Relaxed point defects in Cu2MgSnSe4 (I-42m)

Each is one defect in a periodic cell, named by the atoms that it adds and removes. Nearby atoms may have rearranged, and its site needn't be the most stable one. Unless it was free, the lattice is the bulk crystal's, which may come from another functional.

One Mg vacancy (Cu12Mg5Se24Sn6, charge -2), loosely relaxed in r2SCAN:
47
Lattice="2.8996 -8.6987 -5.7115 2.8996 8.6987 -5.7115 8.6987 -2.8996 5.7115" pbc="T T T"
Cu 5.727 -2.87 -8.621
Se 4.368 -4.36 -7.268
Se 7.249 -1.453 -7.303
Se 4.359 1.454 -7.288
Mg 2.903 -2.923 -5.71
Mg 8.719 -2.897 -5.738
Sn 5.801 -0.014 -5.729
Mg 2.905 2.911 -5.72
Sn 5.735 -5.858 -5.644
Se 4.264 -7.335 -4.252
Se 7.263 -4.343 -4.167
Se 13.128 -4.277 -4.237
Se 10.169 -1.439 -4.173
Se 4.359 4.369 -4.169
Se 4.338 -1.436 -4.139
Se 7.241 1.447 -4.145
Cu 5.759 -8.631 -2.914
Cu 2.967 -5.835 -2.927
Cu 11.657 -2.952 -2.916
Cu 5.797 -2.908 -2.86
Cu 8.717 0 -2.861
Cu 8.699 -5.806 -2.845
Cu 2.843 -0.052 -2.801
Cu 5.788 2.912 -2.849
Se 7.241 -7.261 -1.557
Se 4.342 -4.364 -1.566
Se 10.167 -4.337 -1.568
Se 7.258 -1.456 -1.552
Se 10.144 1.468 -1.554
Se 7.276 4.335 -1.562
Se 10.222 -10.237 -1.467
Se 1.377 -1.382 -1.477
Se 4.331 1.456 -1.549
Sn 8.772 -8.748 -0.069
Sn 2.852 -2.837 -0.073
Mg 5.807 -5.795 -0.002
Sn 8.708 -2.914 0.024
Mg 5.783 0.001 0.009
Sn 8.75 2.947 0.074
Se 10.136 -7.253 1.562
Se 7.241 -4.339 1.583
Se 4.333 -1.458 1.558
Se 10.148 -1.438 1.571
Se 7.253 1.435 1.573
Cu 8.765 -5.759 2.897
Cu 5.82 -2.82 2.902
Cu 8.638 -0.044 2.927

Se in place of one Cu atom (Cu11Mg6Se25Sn6, charge +3), loosely relaxed in r2SCAN:
48
Lattice="2.8996 -8.6987 -5.7115 2.8996 8.6987 -5.7115 8.6987 -2.8996 5.7115" pbc="T T T"
Cu 5.777 -2.959 -8.588
Cu 8.863 -0.143 -8.446
Se 4.336 -4.388 -7.278
Se 7.231 -1.496 -7.317
Se 4.168 1.266 -7.287
Sn 5.875 -5.768 -5.769
Mg 2.954 -2.864 -5.746
Mg 8.708 -2.9 -5.731
Sn 5.857 -0.035 -5.715
Sn 11.597 -0.028 -5.692
Mg 8.744 2.872 -5.684
Sn 5.732 5.836 -5.66
Se 4.348 -1.399 -4.166
Se 7.219 1.482 -4.163
Se 4.35 4.315 -4.155
Se 4.591 -7.474 -4.139
Se 7.28 -4.369 -4.142
Se 13.019 -4.41 -4.145
Se 10.117 -1.426 -4.141
Cu 5.914 -2.786 -2.981
Se 3.037 -5.817 -2.884
Cu 11.482 -3.004 -2.936
Cu 2.886 0.013 -2.87
Cu 8.666 0.032 -2.885
Cu 8.701 -5.813 -2.846
Cu 5.789 2.897 -2.837
Cu 11.448 3.014 -2.759
Cu 8.706 5.82 -2.755
Se 4.531 -4.159 -1.594
Se 1.465 -1.43 -1.579
Se 7.264 -1.428 -1.568
Se 4.345 1.431 -1.593
Se 10.076 1.461 -1.55
Se 7.235 4.34 -1.567
Se 10.183 -10.118 -1.53
Se 7.289 -7.254 -1.534
Se 10.113 -4.372 -1.548
Sn 8.702 -2.878 0.016
Mg 5.8 0.017 -0.015
Mg 11.527 0.032 0.003
Sn 8.624 2.883 0.019
Mg 11.54 5.732 -0.004
Se 9.959 -7.004 1.573
Se 7.198 -4.286 1.57
Se 4.411 -1.498 1.554
Se 10.145 -1.454 1.572
Se 7.224 1.429 1.587
Cu 8.702 -0.005 2.822

Se in place of one Cu atom (Cu11Mg6Se25Sn6, charge +1), loosely relaxed in r2SCAN:
48
Lattice="2.8996 -8.6987 -5.7115 2.8996 8.6987 -5.7115 8.6987 -2.8996 5.7115" pbc="T T T"
Cu 5.822 -2.895 -8.565
Se 5.214 3.225 -7.892
Se 4.421 -4.38 -7.297
Se 7.289 -1.441 -7.332
Se 4.038 1.082 -7.062
Sn 5.87 -5.87 -5.771
Mg 8.717 -2.929 -5.774
Sn 11.58 -0.079 -5.757
Mg 3.014 -2.948 -5.731
Sn 5.878 -0.119 -5.657
Mg 2.925 2.978 -5.688
Se 4.396 -7.205 -4.237
Se 7.303 -4.394 -4.206
Se 13.102 -4.377 -4.203
Se 10.136 -1.487 -4.155
Se 7.267 1.44 -4.16
Se 4.366 -1.486 -4.103
Se 4.405 4.368 -4.117
Cu 11.491 -3.096 -2.987
Cu 5.929 -2.898 -2.952
Cu 5.782 -8.622 -2.93
Cu 8.69 -5.851 -2.887
Cu 2.884 0.004 -2.865
Cu 8.715 -0.007 -2.858
Cu 5.839 2.896 -2.865
Cu 11.439 3.02 -2.874
Se 10.187 -10.14 -1.583
Se 7.261 -7.276 -1.577
Se 1.454 -1.472 -1.619
Se 7.304 -1.493 -1.574
Se 4.421 1.403 -1.628
Se 10.138 1.457 -1.575
Se 7.289 4.344 -1.597
Se 10.138 -4.469 -1.539
Se 4.462 -4.219 -1.512
Mg 5.857 -5.845 0.01
Sn 8.772 -2.908 0.007
Mg 0.073 0.013 -0.032
Mg 5.856 -0.012 -0.03
Sn 8.703 2.9 -0.012
Sn 2.886 -2.811 0.055
Se 9.949 -7.077 1.496
Se 7.181 -4.246 1.531
Se 4.368 -1.376 1.572
Se 10.158 -1.428 1.585
Se 7.28 1.44 1.551
Cu 5.761 -2.816 2.878
Cu 8.725 0.016 2.854

Se in place of one Mg atom (Cu12Mg5Se25Sn6, charge -1, atomic moments summing to 0.8 μB), loosely relaxed in r2SCAN:
48
Lattice="2.8996 -8.6987 -5.7115 2.8996 8.6987 -5.7115 8.6987 -2.8996 5.7115" pbc="T T T"
Cu 5.856 -2.913 -8.557
Se 7.279 -1.459 -7.251
Se 4.37 1.403 -7.306
Se 4.408 -4.349 -7.236
Se 13.279 -2.502 -5.953
Mg 2.881 -2.971 -5.668
Mg 8.679 -2.928 -5.659
Sn 11.715 -0.273 -5.71
Sn 5.779 -0.041 -5.696
Mg 8.701 2.838 -5.684
Sn 5.763 -5.9 -5.649
Se 4.341 -7.387 -4.2
Se 4.342 4.347 -4.203
Se 7.257 -4.427 -4.133
Se 4.355 -1.504 -4.12
Se 10.071 -1.484 -4.052
Se 7.196 1.434 -4.115
Se 12.993 -4.391 -3.98
Cu 3.024 -5.905 -2.915
Cu 5.768 2.931 -2.856
Cu 5.834 -8.664 -2.849
Cu 8.627 -5.907 -2.791
Cu 5.809 -2.976 -2.848
Cu 11.488 -2.961 -2.761
Cu 2.906 -0.101 -2.779
Cu 8.635 -0.001 -2.809
Se 4.371 -4.43 -1.553
Se 4.346 1.444 -1.56
Se 10.12 1.478 -1.586
Se 7.228 4.387 -1.586
Se 10.083 -4.436 -1.491
Se 1.383 -1.451 -1.549
Se 7.222 -1.493 -1.525
Se 7.245 -7.333 -1.446
Sn 2.845 -2.902 -0.131
Mg 11.619 0.01 -0.089
Sn 8.691 -2.922 0.04
Mg 5.787 0.003 0.014
Sn 8.741 2.99 -0.005
Se 4.262 -1.474 1.481
Se 10.276 -1.504 1.503
Se 7.267 1.531 1.49
Se 10.17 -7.385 1.563
Se 7.274 -4.407 1.588
Cu 8.975 0.174 2.583
Cu 5.753 -2.924 2.737
Cu 8.816 -5.862 2.828
Se 7.103 -1.038 3.449
